Relaxed point defects in In12Ga4Ir2O15 (Pnn2)

Each is one defect in a periodic cell, named by the atoms that it adds and removes. Nearby atoms may have rearranged, and its site needn't be the most stable one. Unless it was free, the lattice is the bulk crystal's, which may come from another functional.

One O vacancy (Ga16In48Ir8O59, charge +2), loosely relaxed in r2SCAN:
131
Lattice="-6.834 0 7.4884 6.834 0 7.4884 0 19.6225 0" pbc="T T T"
In 0.141 7.369 1.632
In -0.252 12.429 1.684
In 0.108 2.648 1.803
In -0.116 17.189 1.863
O 1.609 13.557 2.047
O -1.613 5.818 2.073
O 1.688 1.295 2.232
O 3.122 15.676 3.636
O 0.092 15.785 3.625
Ga 1.605 0.097 3.654
O -2.295 1.367 3.663
O -0.09 3.784 3.678
O -3.217 3.855 3.668
Ga -1.644 4.884 3.677
In 1.764 5.063 3.7
Ir 1.76 7.751 3.684
In -3.334 9.744 3.657
Ir -1.775 11.895 3.69
In -1.79 14.584 3.665
Ga 1.574 14.609 3.657
O 2.95 18.453 3.653
O 0.056 18.686 3.656
Ga -1.919 19.205 3.658
In 0.097 9.899 3.852
O 1.704 1.293 5.074
O -1.624 5.846 5.269
O 1.589 13.753 5.297
In -3.267 2.372 5.372
In 3.564 2.378 5.375
In -3.585 17.099 5.407
In 3.223 17.066 5.396
In -0.1 17.201 5.437
O -1.885 18.4 5.398
O 4.915 18.395 5.397
In 0.12 2.627 5.541
In -3.343 7.181 5.547
In 3.538 7.252 5.557
In -3.55 12.358 5.552
In 0.081 7.419 5.736
In 3.292 12.237 5.652
In -0.184 12.375 5.702
O -1.803 15.642 5.743
O -5.031 4.007 5.803
O 1.8 4.026 5.807
O 1.505 11.037 5.763
O 5.005 15.635 5.761
O 5.183 8.557 6.031
O -1.811 8.572 6.056
Ga -5.297 10.063 7.076
In -5.238 14.896 7.346
In -6.644 0.096 7.443
In 0.178 0.09 7.402
Ir -1.619 2.105 7.414
Ir 5.219 2.103 7.41
In 5.153 4.748 7.418
In -1.671 4.751 7.415
Ga -5.058 4.917 7.412
Ga 1.78 4.946 7.413
O -6.658 5.93 7.409
O 0.179 5.959 7.412
O -3.52 6.051 7.421
O 3.319 6.089 7.407
O -5.636 8.334 7.364
O 1.045 8.449 7.432
Ga 1.476 10.208 7.445
O 3.578 10.749 7.444
O -3.325 13.616 7.376
O 3.468 13.594 7.419
O -0.265 13.722 7.425
O 6.533 13.682 7.403
Ga -1.812 14.811 7.391
Ga 4.961 14.774 7.396
In 1.619 14.89 7.402
Ir -5.2 17.517 7.405
Ir 1.634 17.521 7.402
In -3.124 19.448 7.422
In 3.705 19.445 7.396
Ga -1.914 9.738 7.501
Ga 5.126 9.729 7.474
O -0.579 10.995 7.46
O 6.688 10.894 7.576
O -3.605 10.732 7.65
O 5.173 8.534 8.883
O -1.776 8.551 8.911
O -5.035 4.028 9.034
O 1.803 4.015 9.012
O -1.828 15.636 9.044
O 5.015 15.623 9.04
In 0.1 7.395 9.132
O 1.526 11.043 9.132
In 3.293 12.264 9.205
In -3.379 12.397 9.177
In -0.149 12.391 9.187
In 0.118 2.626 9.281
In -3.338 7.162 9.299
In 3.541 7.196 9.293
In -3.283 2.39 9.444
In 3.566 2.371 9.445
In -3.598 17.064 9.398
In 3.244 17.081 9.398
In -0.124 17.215 9.353
O -1.91 18.398 9.409
O 4.943 18.389 9.411
O 1.599 13.78 9.544
O -1.628 5.82 9.559
O 1.704 1.291 9.729
Ga 1.603 0.098 11.149
O -2.336 1.364 11.15
In 1.769 5.036 11.139
Ir 1.776 7.706 11.149
In 0.195 9.931 11.104
Ga 1.563 14.72 11.14
O 2.963 18.473 11.147
Ga -1.938 19.208 11.149
O -0.096 3.764 11.158
O -3.228 3.868 11.163
Ga -1.64 4.874 11.158
In -3.281 9.747 11.156
Ir -1.786 11.912 11.175
In -1.79 14.587 11.189
O 3.15 15.722 11.156
O 0.055 15.853 11.159
O 0.039 18.714 11.153
O 1.711 1.281 12.578
O -1.632 5.842 12.746
O 1.584 13.792 12.773
In -0.125 17.237 12.946
In 0.124 2.617 13.032
O 1.565 11.01 12.966
In 0.11 7.324 13.147
In -0.143 12.383 13.122

One O vacancy (Ga16In48Ir8O59, charge +1, atomic moments summing to 0.6 μB), loosely relaxed in r2SCAN:
131
Lattice="-6.834 0 7.4884 6.834 0 7.4884 0 19.6225 0" pbc="T T T"
In 0.15 7.393 1.621
In -0.054 12.304 1.719
In 0.113 2.632 1.798
In -0.122 17.2 1.88
O -1.614 5.811 2.069
O 1.596 13.811 2.052
O 1.693 1.279 2.228
In -1.785 14.573 3.649
Ga 1.6 0.096 3.663
O -2.309 1.364 3.668
O -0.091 3.768 3.673
O -3.219 3.855 3.665
Ga -1.639 4.878 3.67
In 1.761 5.053 3.684
Ir 1.773 7.736 3.671
In -3.331 9.767 3.665
Ir -1.77 11.91 3.664
Ga 1.567 14.697 3.698
O 3.144 15.725 3.682
O 0.062 15.847 3.674
O 2.955 18.47 3.675
O 0.041 18.711 3.677
Ga -1.932 19.201 3.675
In 0.162 9.928 3.801
O 1.706 1.303 5.073
O -1.621 5.826 5.266
O 1.588 13.79 5.312
In -3.273 2.379 5.373
In 3.563 2.383 5.372
In -3.591 17.066 5.425
In 3.243 17.069 5.433
O -1.904 18.399 5.417
O 4.93 18.394 5.411
In 0.119 2.624 5.545
In -3.325 7.184 5.533
In 3.536 7.225 5.542
In -0.124 17.199 5.471
In -3.532 12.34 5.577
In 3.287 12.252 5.638
In 0.107 7.413 5.72
O 1.501 11.048 5.727
In -0.185 12.394 5.69
O -5.032 4.008 5.803
O 1.799 4.021 5.806
O -1.824 15.633 5.782
O 5.019 15.626 5.795
O -1.759 8.544 6.018
O 5.162 8.531 6
Ga -5.307 10.1 7.091
In -6.667 0.084 7.429
In 0.161 0.079 7.42
Ir -1.621 2.106 7.408
Ir 5.212 2.107 7.411
In -1.667 4.756 7.413
In 5.16 4.756 7.418
Ga -5.054 4.924 7.41
Ga 1.782 4.944 7.411
O -6.65 5.939 7.404
O 0.186 5.958 7.41
O -3.516 6.054 7.412
O 3.319 6.08 7.408
O -5.636 8.357 7.36
O 1.063 8.458 7.415
Ga -1.872 9.727 7.446
Ga 5.086 9.717 7.427
Ga 1.478 10.23 7.431
O 3.536 10.732 7.424
O -0.534 10.982 7.438
O -3.348 13.59 7.418
O 3.476 13.592 7.422
O -0.275 13.722 7.431
O 6.552 13.653 7.439
Ga 4.996 14.741 7.426
Ga -1.848 14.777 7.425
In -5.238 14.885 7.417
In 1.62 14.885 7.426
Ir -5.202 17.523 7.421
Ir 1.63 17.525 7.425
In -3.14 19.447 7.414
In 3.69 19.45 7.415
O -3.524 10.696 7.488
O 6.596 10.875 7.455
O 5.168 8.521 8.835
O -1.752 8.543 8.867
O -5.036 4.015 9.022
O 1.802 4.01 9.009
In 0.116 7.413 9.115
O 1.523 11.052 9.132
O -1.83 15.644 9.06
O 5.019 15.634 9.051
In -3.588 12.28 9.219
In 3.31 12.26 9.201
In -0.175 12.39 9.182
In 0.118 2.623 9.281
In -3.322 7.176 9.29
In 3.552 7.205 9.291
In -3.281 2.381 9.446
In 3.561 2.375 9.448
In -3.596 17.074 9.416
In 3.243 17.069 9.411
In -0.127 17.2 9.369
O -1.905 18.404 9.418
O 4.932 18.397 9.42
O 1.595 13.788 9.54
O -1.626 5.817 9.554
O 1.702 1.287 9.733
In 1.768 5.043 11.138
Ir 1.777 7.703 11.125
In -3.297 9.761 11.148
In 0.204 9.957 11.104
Ga 1.6 0.091 11.154
O -2.324 1.365 11.154
O -0.094 3.761 11.155
O -3.226 3.863 11.155
Ga -1.638 4.873 11.151
Ir -1.816 11.919 11.17
In -1.804 14.576 11.173
Ga 1.565 14.695 11.156
O 3.149 15.715 11.163
O 0.056 15.843 11.166
O 2.958 18.467 11.161
O 0.039 18.712 11.161
Ga -1.936 19.203 11.162
O 1.709 1.286 12.574
O -1.631 5.823 12.745
O 1.588 13.791 12.791
O 1.555 11.014 12.949
In 0.123 2.62 13.031
In -0.124 17.201 12.958
In 0.117 7.343 13.146
In -0.16 12.387 13.126

One Ga vacancy (Ga15In48Ir8O60, charge -3), loosely relaxed in r2SCAN:
131
Lattice="-6.834 0 7.4884 6.834 0 7.4884 0 19.6225 0" pbc="T T T"
In 0.157 7.431 1.631
In -0.096 12.418 1.732
In 0.126 2.635 1.774
O 1.548 10.871 1.814
In -0.139 17.15 1.896
O -1.624 5.803 2.068
O 1.723 1.349 2.252
Ga 1.588 0.142 3.664
O -2.356 1.353 3.668
O -0.1 3.75 3.667
O -3.225 3.849 3.665
Ga -1.64 4.87 3.667
In 1.768 5.037 3.669
Ir 1.791 7.67 3.67
In -3.331 9.793 3.677
In 0.218 9.981 3.668
Ir -1.785 11.91 3.676
In -1.732 14.588 3.675
O -0.29 16.09 3.673
O 2.934 18.541 3.667
O 0.007 18.855 3.676
Ga -1.934 19.189 3.675
O 1.73 1.354 5.07
O -1.623 5.806 5.265
In -3.276 2.354 5.375
In 3.587 2.381 5.368
In -3.589 17.034 5.437
In 3.188 16.995 5.385
In -0.139 17.154 5.449
O -1.924 18.43 5.447
O 4.895 18.407 5.432
In -3.29 7.21 5.531
In 3.557 7.227 5.523
O 1.553 10.869 5.534
In 0.13 2.629 5.559
In -3.525 12.271 5.623
In 3.268 12.327 5.601
In -0.096 12.413 5.615
O 1.619 13.634 5.64
In 0.153 7.44 5.705
O -5.038 4.005 5.811
O 1.806 4.023 5.816
O 5.026 15.649 5.82
O -1.861 15.656 5.827
O -1.704 8.529 5.986
O 5.156 8.506 6.041
O -3.29 13.569 7.348
In 0.09 0.023 7.392
Ir -1.623 2.117 7.405
Ir 5.212 2.115 7.414
In -1.66 4.768 7.417
In 5.174 4.767 7.405
Ga -5.044 4.947 7.404
Ga 1.789 4.948 7.413
O -6.638 5.958 7.409
O 0.196 5.959 7.41
O -3.506 6.073 7.409
O 3.329 6.072 7.412
O -5.684 8.431 7.422
O 1.149 8.431 7.407
Ga 5.043 9.748 7.429
Ga -1.798 9.752 7.397
Ga 1.516 10.232 7.36
O 3.472 10.716 7.391
O -0.404 10.948 7.365
O 6.513 13.691 7.365
Ga -1.845 14.746 7.418
Ga 4.988 14.748 7.42
In -5.221 14.831 7.443
In 1.61 14.83 7.391
Ir -5.221 17.52 7.414
Ir 1.613 17.519 7.413
In -3.157 19.401 7.449
In 3.68 19.4 7.372
In -6.744 0.023 7.451
Ga -5.32 10.233 7.48
O -3.366 10.72 7.45
O 6.431 10.949 7.468
O 3.541 13.57 7.486
O -0.321 13.689 7.469
O -1.677 8.502 8.776
O 5.141 8.52 8.833
O -5.027 4.023 9.002
O 1.797 4.004 9.007
O -1.807 15.649 9.016
O 4.972 15.657 9.011
In 0.165 7.44 9.103
O 1.537 11.029 9.115
In -3.564 12.323 9.234
In 3.312 12.269 9.21
In -0.17 12.362 9.163
O -5.21 13.633 9.192
In 0.12 2.601 9.275
In -3.281 7.232 9.3
In 3.546 7.214 9.291
In -0.163 17.148 9.35
In 3.556 2.349 9.445
In -3.251 2.378 9.45
In -3.645 16.999 9.442
In 3.245 17.039 9.396
O -1.935 18.408 9.392
O 4.913 18.43 9.389
O 1.591 13.774 9.548
O -1.612 5.81 9.555
O 1.694 1.281 9.75
Ga 1.582 0.056 11.155
O -2.274 1.369 11.155
O -0.089 3.748 11.153
O -3.207 3.852 11.153
Ga -1.625 4.879 11.151
In 1.765 5.046 11.156
Ir 1.793 7.701 11.153
In -3.463 9.849 11.167
In 0.202 9.973 11.157
Ir -1.781 11.888 11.161
In -1.852 14.559 11.161
Ga 1.562 14.68 11.164
O 3.133 15.718 11.161
O 0.061 15.841 11.161
O -3.445 15.869 11.158
O 2.955 18.458 11.16
O 0.01 18.703 11.162
Ga -1.974 19.176 11.156
O 1.702 1.288 12.552
O -1.609 5.81 12.75
O 1.59 13.772 12.777
In 0.123 2.597 13.034
In -0.163 17.152 12.971
In 0.166 7.444 13.206
O 1.537 11.026 13.208
In -0.171 12.359 13.161

One Ir vacancy (Ga16In48Ir7O60, charge -3), loosely relaxed in r2SCAN:
131
Lattice="-6.834 0 7.4884 6.834 0 7.4884 0 19.6225 0" pbc="T T T"
In 0.159 7.426 1.633
In -0.152 12.363 1.689
In 0.061 2.676 1.836
In -0.179 17.187 1.799
O 1.615 13.783 2.005
O 1.629 1.244 2.077
O -1.617 5.812 2.086
O -0.076 18.79 3.493
Ga 1.523 0.099 3.553
O -2.405 1.357 3.624
Ga 1.593 14.692 3.636
O 3.191 15.685 3.62
O 0.099 15.866 3.643
Ga -2.067 19.186 3.562
O -0.126 3.757 3.715
O -3.251 3.872 3.651
Ga -1.659 4.868 3.688
In 1.725 5.034 3.729
Ir 1.786 7.706 3.677
In -3.29 9.76 3.704
In 0.259 9.989 3.71
Ir -1.762 11.899 3.687
In -1.744 14.585 3.688
O 2.832 18.455 3.73
O 1.683 1.413 4.85
O 1.621 13.656 5.156
O -1.635 5.85 5.258
O -2.002 18.429 5.302
In -3.317 2.374 5.362
In 3.521 2.381 5.41
In -3.615 17.059 5.398
In -0.097 17.402 5.407
In -3.33 7.195 5.536
In 3.539 7.187 5.532
In 3.071 16.949 5.544
O 4.8 18.333 5.486
In 0.084 2.492 5.636
In 3.307 12.231 5.596
In -3.515 12.29 5.622
In 0.116 7.429 5.7
O 1.528 10.993 5.669
In -0.137 12.398 5.664
O 1.772 3.996 5.832
O -5.09 4.057 5.786
O 5.077 15.575 5.792
O -1.752 15.687 5.794
O -1.74 8.537 5.986
O 5.136 8.508 5.985
In -6.397 0.202 7.429
Ir 5.234 2.15 7.411
Ir -1.745 2.21 7.413
In -1.685 4.792 7.418
In 5.171 4.782 7.416
Ga -5.07 4.932 7.418
Ga 1.756 4.933 7.417
O -6.65 5.985 7.412
O 0.182 5.977 7.412
O -3.556 6.101 7.417
O 3.309 6.063 7.416
O 1.067 8.442 7.409
O -5.699 8.451 7.408
Ga -1.807 9.738 7.405
Ga 5.035 9.705 7.404
Ga -5.327 10.241 7.409
Ga 1.496 10.215 7.412
O -3.36 10.747 7.415
O 3.457 10.65 7.416
O 6.398 10.937 7.409
O -0.44 10.963 7.411
O 3.609 13.441 7.414
O -3.295 13.615 7.414
O -0.237 13.71 7.414
O 6.623 13.653 7.411
Ga 5.036 14.686 7.411
Ga -1.778 14.8 7.414
In -5.187 14.871 7.414
In 1.776 14.95 7.418
Ir -5.187 17.501 7.409
In 0.871 19.311 7.41
In -2.93 19.418 7.412
In 3.962 19.406 7.41
O -1.726 8.526 8.813
O 5.147 8.497 8.812
O 1.77 3.994 8.999
O -5.093 4.055 9.047
O 5.082 15.566 9.036
O -1.756 15.687 9.034
In 0.126 7.427 9.12
In 0.08 2.494 9.193
O -5.29 11.031 9.156
O 1.524 10.995 9.154
In 3.308 12.224 9.233
In -3.516 12.281 9.203
In -0.138 12.4 9.162
In -3.317 7.202 9.298
In 3.546 7.196 9.299
In 3.073 16.943 9.283
O 4.802 18.332 9.329
In 3.517 2.38 9.408
In -3.618 17.059 9.428
In -0.102 17.397 9.411
In -3.326 2.375 9.456
O -2.005 18.431 9.516
O -1.629 5.847 9.575
O 1.62 13.658 9.671
O 1.682 1.4 9.946
O -0.122 3.751 11.118
Ga -1.653 4.864 11.146
In 1.723 5.036 11.104
Ir 1.786 7.705 11.144
In 0.259 9.987 11.11
Ir -1.762 11.899 11.142
In -1.746 14.587 11.143
O 2.834 18.454 11.09
O -2.415 1.357 11.192
O -3.248 3.874 11.175
In -3.29 9.761 11.151
Ga 1.587 14.694 11.19
O 3.189 15.681 11.212
O 0.094 15.867 11.184
Ga 1.523 0.097 11.253
O -0.078 18.791 11.329
Ga -2.071 19.188 11.256
O 1.647 1.251 12.721
O -1.616 5.812 12.746
O 1.612 13.783 12.82
In 0.074 2.665 13
In -0.175 17.198 13.024
In -0.15 12.359 13.135
In 0.153 7.425 13.184
O 1.55 11.031 13.153

One Ir vacancy (Ga16In48Ir7O60, charge -2, atomic moments summing to 0.7 μB), loosely relaxed in r2SCAN:
131
Lattice="-6.834 0 7.4884 6.834 0 7.4884 0 19.6225 0" pbc="T T T"
In 0.157 7.427 1.631
O 1.524 11.035 1.67
In -0.171 12.369 1.683
In 0.085 2.678 1.818
In -0.181 17.189 1.801
O 1.6 13.788 2.012
O 1.652 1.253 2.1
O -1.617 5.81 2.078
O -0.033 18.766 3.539
Ga 1.554 0.099 3.564
O -2.375 1.352 3.645
Ga 1.563 14.687 3.645
O 0.061 15.853 3.629
Ga -2.014 19.185 3.601
O -0.105 3.764 3.695
O -3.233 3.857 3.659
Ga -1.65 4.871 3.68
In 1.752 5.042 3.707
Ir 1.79 7.703 3.673
In -3.283 9.749 3.699
In 0.257 9.989 3.697
Ir -1.779 11.903 3.684
In -1.79 14.581 3.662
O 3.146 15.712 3.668
O 2.885 18.469 3.703
O 1.699 1.37 4.907
O 1.597 13.694 5.197
O -1.628 5.832 5.261
O -1.94 18.395 5.335
In -3.289 2.373 5.379
In 3.549 2.378 5.392
In -3.601 17.052 5.402
In -0.072 17.306 5.419
In -3.321 7.189 5.536
In 3.537 7.19 5.533
In 3.08 17.031 5.54
O 4.834 18.365 5.466
In 0.105 2.555 5.591
In 3.286 12.225 5.605
In -3.534 12.273 5.623
In 0.121 7.424 5.698
O 1.51 10.998 5.67
In -0.162 12.382 5.663
O -5.057 4.042 5.793
O 1.797 3.999 5.82
O 4.989 15.624 5.812
O -1.77 15.665 5.793
O -1.737 8.533 5.98
O 5.133 8.513 5.983
In -6.402 0.194 7.428
Ir -1.681 2.171 7.412
Ir 5.246 2.156 7.408
In -1.673 4.773 7.415
In 5.173 4.785 7.413
Ga -5.061 4.938 7.413
Ga 1.769 4.93 7.414
O -6.644 5.977 7.41
O 0.189 5.96 7.41
O -3.536 6.086 7.414
O 3.315 6.061 7.413
O 1.067 8.435 7.408
O -5.71 8.45 7.408
Ga -1.819 9.726 7.406
Ga 5.025 9.707 7.404
Ga -5.342 10.24 7.414
Ga 1.479 10.212 7.415
O 3.442 10.65 7.418
O -3.374 10.734 7.417
O 6.381 10.95 7.412
O -0.455 10.952 7.412
O 3.569 13.446 7.417
O -3.331 13.601 7.414
O -0.28 13.682 7.416
O 6.582 13.687 7.413
Ga 4.983 14.702 7.418
Ga -1.816 14.771 7.415
In -5.206 14.87 7.415
In 1.7 14.898 7.426
Ir -5.181 17.503 7.411
In -2.918 19.396 7.416
In 3.953 19.434 7.407
In 0.774 19.546 7.396
O -1.723 8.52 8.817
O 5.144 8.502 8.814
O -5.06 4.039 9.032
O 1.796 3.991 9.002
O 4.999 15.616 9.028
O -1.784 15.663 9.039
In 0.13 7.422 9.118
In 0.102 2.545 9.233
O 1.505 10.999 9.158
In 3.288 12.216 9.228
In -3.533 12.268 9.207
In -0.165 12.384 9.167
In -3.311 7.196 9.293
In 3.545 7.198 9.293
In 3.074 17.021 9.293
O 4.825 18.362 9.348
In -3.299 2.373 9.435
In 3.543 2.371 9.422
In -3.608 17.053 9.429
In -0.081 17.303 9.392
O -1.947 18.4 9.484
O -1.623 5.831 9.564
O 1.596 13.694 9.635
O 1.697 1.346 9.891
O -0.101 3.757 11.128
Ga -1.642 4.868 11.145
In 1.751 5.04 11.116
Ir 1.79 7.702 11.147
In 0.258 9.99 11.125
Ir -1.781 11.904 11.148
O 2.886 18.462 11.123
O -2.377 1.355 11.17
O -3.231 3.861 11.159
In -3.285 9.753 11.156
In -1.793 14.583 11.171
Ga 1.562 14.686 11.188
O 3.148 15.706 11.171
O 0.058 15.849 11.202
Ga -2.008 19.191 11.218
Ga 1.556 0.095 11.255
O -0.031 18.765 11.279
O 1.669 1.262 12.703
O -1.616 5.81 12.746
O 1.598 13.785 12.818
In 0.098 2.671 13.01
In -0.172 17.196 13.02
In -0.169 12.365 13.145
In 0.15 7.429 13.185
O 1.528 11.032 13.157

One Ir vacancy (Ga16In48Ir7O60, charge -4, atomic moments summing to 0.7 μB), loosely relaxed in r2SCAN:
131
Lattice="-6.834 0 7.4884 6.834 0 7.4884 0 19.6225 0" pbc="T T T"
In 0.16 7.43 1.635
In -0.166 12.375 1.69
In 0.086 2.681 1.848
In -0.156 17.189 1.834
O 1.595 13.791 2.013
O 1.641 1.244 2.103
O -1.613 5.821 2.091
O -0.052 18.783 3.531
Ga 1.544 0.089 3.58
O -2.385 1.352 3.625
O -3.243 3.873 3.642
Ga 1.587 14.697 3.65
O 3.185 15.681 3.632
Ga -2.038 19.178 3.58
O -0.119 3.759 3.726
Ga -1.652 4.866 3.688
In 1.729 5.035 3.738
Ir 1.779 7.715 3.68
In -3.313 9.78 3.675
In 0.241 9.99 3.708
Ir -1.779 11.901 3.679
In -1.747 14.588 3.702
O 0.099 15.868 3.676
O 2.861 18.451 3.743
O 1.704 1.416 4.865
O 1.594 13.634 5.142
In -3.311 2.371 5.349
O -1.638 5.855 5.253
O -1.993 18.424 5.327
In 3.543 2.378 5.413
In -3.615 17.059 5.388
In -3.332 7.202 5.53
In 3.538 7.191 5.529
In -0.103 17.354 5.493
O 4.841 18.35 5.485
In -3.535 12.293 5.617
In 3.287 12.268 5.608
In 3.142 16.933 5.583
In 0.09 2.477 5.655
In 0.113 7.428 5.702
O 1.528 10.976 5.662
In -0.152 12.372 5.665
O 1.773 3.999 5.835
O -5.078 4.076 5.777
O 5.131 15.55 5.776
O -1.813 15.653 5.789
O -1.741 8.531 5.987
O 5.134 8.508 5.989
In -6.409 0.207 7.428
Ir 5.287 2.189 7.412
Ir -1.764 2.254 7.413
In -1.694 4.806 7.417
In 5.184 4.797 7.416
Ga -5.064 4.935 7.416
Ga 1.759 4.939 7.414
O -6.64 5.997 7.412
O 0.18 5.977 7.41
O -3.561 6.12 7.416
O 3.311 6.071 7.413
O 1.092 8.424 7.408
O -5.705 8.458 7.409
Ga -1.821 9.728 7.406
Ga 5.028 9.71 7.404
Ga -5.339 10.248 7.413
Ga 1.499 10.204 7.41
O -3.372 10.735 7.416
O 3.453 10.655 7.414
O -0.433 10.915 7.41
O 6.391 10.937 7.411
O 3.581 13.477 7.414
O -3.356 13.599 7.412
O -0.347 13.617 7.413
O 6.608 13.649 7.412
Ga 5.016 14.697 7.414
Ga -1.818 14.771 7.412
In -5.214 14.877 7.413
In 1.631 15.094 7.42
Ir -5.186 17.511 7.413
In 0.966 19.301 7.399
In -2.905 19.41 7.414
In 3.965 19.44 7.412
O -1.728 8.52 8.814
O 5.144 8.497 8.81
O 1.773 3.999 8.992
O -1.82 15.648 9.038
O -5.082 4.074 9.053
In 0.122 7.427 9.114
O 5.144 15.542 9.056
In 0.088 2.478 9.171
O -5.305 11.035 9.161
O 1.523 10.979 9.157
In -3.535 12.287 9.207
In 3.286 12.261 9.218
In -0.154 12.375 9.161
In 3.146 16.926 9.245
In -3.321 7.208 9.304
In 3.545 7.197 9.297
In -0.109 17.343 9.322
O 4.843 18.352 9.335
In 3.539 2.376 9.405
In -3.614 17.055 9.439
In -3.321 2.371 9.47
O -1.995 18.427 9.491
O -1.632 5.854 9.577
O 1.593 13.637 9.684
O 1.701 1.407 9.94
O -0.116 3.754 11.105
Ga -1.647 4.863 11.142
In 1.727 5.032 11.09
Ir 1.781 7.708 11.142
In 0.244 9.988 11.11
Ir -1.782 11.89 11.148
In -1.748 14.585 11.129
O 2.861 18.456 11.078
Ga 1.538 0.089 11.235
O -2.396 1.348 11.192
O -3.241 3.875 11.182
In -3.319 9.775 11.175
Ga 1.582 14.698 11.179
O 3.183 15.678 11.204
O 0.093 15.866 11.154
Ga -2.039 19.176 11.241
O -0.057 18.784 11.29
O 1.655 1.253 12.701
O -1.612 5.823 12.738
O 1.593 13.79 12.813
In 0.098 2.676 12.989
In -0.158 17.195 12.99
In -0.164 12.37 13.135
In 0.154 7.432 13.184
O 1.534 11.034 13.153

One In vacancy (Ga16In47Ir8O60, charge -1), loosely relaxed in r2SCAN:
131
Lattice="-6.834 0 7.4884 6.834 0 7.4884 0 19.6225 0" pbc="T T T"
In 0.147 7.396 1.644
O 1.497 11.041 1.664
In -0.193 12.37 1.675
In 0.135 2.618 1.855
In -0.112 17.22 1.904
O 1.571 13.795 2.042
O -1.634 5.838 2.075
O 1.723 1.333 2.463
O -0.058 3.851 3.558
O -2.405 1.336 3.75
O -3.205 3.86 3.68
Ga -1.589 4.859 3.669
Ir 1.8 7.698 3.67
In -3.266 9.732 3.684
In 0.269 9.976 3.662
Ir -1.795 11.913 3.672
In -1.811 14.564 3.653
Ga 1.55 14.681 3.674
O 3.133 15.711 3.658
O 0.048 15.851 3.681
O 2.944 18.461 3.679
O 0.036 18.731 3.742
Ga -1.937 19.199 3.713
In 1.716 5.015 3.822
Ga 1.599 0.118 3.868
O -1.612 5.81 5.274
O 1.573 13.787 5.297
In -3.349 2.404 5.409
In -3.637 17.032 5.405
In 3.243 17.046 5.408
O -1.94 18.372 5.441
O 4.924 18.406 5.394
O 1.777 1.03 5.476
In 3.432 2.448 5.478
In -3.305 7.177 5.534
In 3.547 7.166 5.533
In -0.146 17.176 5.501
In 3.276 12.241 5.616
In -3.559 12.254 5.615
In 0.135 7.436 5.703
O 1.498 11.043 5.689
In -0.194 12.365 5.667
O -5.072 4 5.751
O 2.013 4.089 5.798
O -1.851 15.629 5.78
O 5.012 15.638 5.776
O -1.731 8.533 5.985
O 5.125 8.523 5.986
In 0.427 0.244 7.174
In -1.621 4.737 7.341
In -3.03 19.386 7.349
In 3.707 19.459 7.321
In -6.64 0.105 7.407
Ir -1.656 2.082 7.414
Ir 5.231 2.102 7.418
Ga -5.037 4.892 7.377
Ga 1.816 4.934 7.388
O -6.616 5.933 7.421
O 0.216 5.944 7.395
O -3.511 6.039 7.39
O 3.352 6.1 7.433
O -5.75 8.447 7.418
O 1.061 8.455 7.422
Ga -1.836 9.708 7.424
Ga 5.017 9.712 7.41
Ga -5.361 10.229 7.416
Ga 1.472 10.231 7.421
O -3.393 10.719 7.419
O 3.451 10.712 7.418
O -0.484 10.962 7.42
O 6.362 10.971 7.408
O -3.38 13.587 7.415
O 3.472 13.584 7.411
O -0.297 13.71 7.413
O 6.549 13.711 7.411
Ga -1.872 14.756 7.419
Ga 4.972 14.759 7.412
In -5.237 14.878 7.421
In 1.605 14.867 7.419
Ir -5.216 17.518 7.407
Ir 1.65 17.506 7.396
In 5.186 4.757 7.451
O -1.74 8.508 8.838
O 5.138 8.538 8.842
O -4.936 3.889 8.908
O 1.842 4.017 9.002
O 5.009 15.641 9.04
O -1.849 15.658 9.036
In 0.123 7.406 9.122
In 0.168 2.645 9.198
O 1.502 11.041 9.152
In -3.56 12.243 9.213
In 3.282 12.241 9.207
In -0.19 12.368 9.162
In -3.318 7.131 9.289
In 3.54 7.208 9.297
In -0.139 17.269 9.315
In -3.626 17.083 9.416
In 3.246 17.088 9.401
O -1.944 18.423 9.395
In -3.298 2.398 9.48
In 3.598 2.367 9.478
O -1.602 5.807 9.542
O 1.576 13.789 9.521
O 4.946 18.382 9.487
O 1.72 1.294 9.72
Ga 1.59 0.1 11.139
O -0.096 3.745 11.099
O -3.216 3.863 11.125
Ga -1.637 4.87 11.142
In 1.772 5.044 11.134
In -3.248 9.715 11.149
In -1.799 14.572 11.133
Ga 1.538 14.691 11.141
O 3.129 15.713 11.142
O 0.046 15.866 11.138
O 0.016 18.728 11.134
Ga -1.959 19.221 11.145
O -2.339 1.387 11.163
Ir 1.786 7.705 11.159
In 0.257 9.977 11.16
Ir -1.798 11.911 11.156
O 2.924 18.452 11.168
O 1.643 1.28 12.573
O -1.591 5.802 12.747
O 1.572 13.801 12.774
In -0.13 17.206 12.937
In 0.044 2.62 12.978
In -0.188 12.374 13.146
In 0.144 7.409 13.198
O 1.503 11.042 13.166
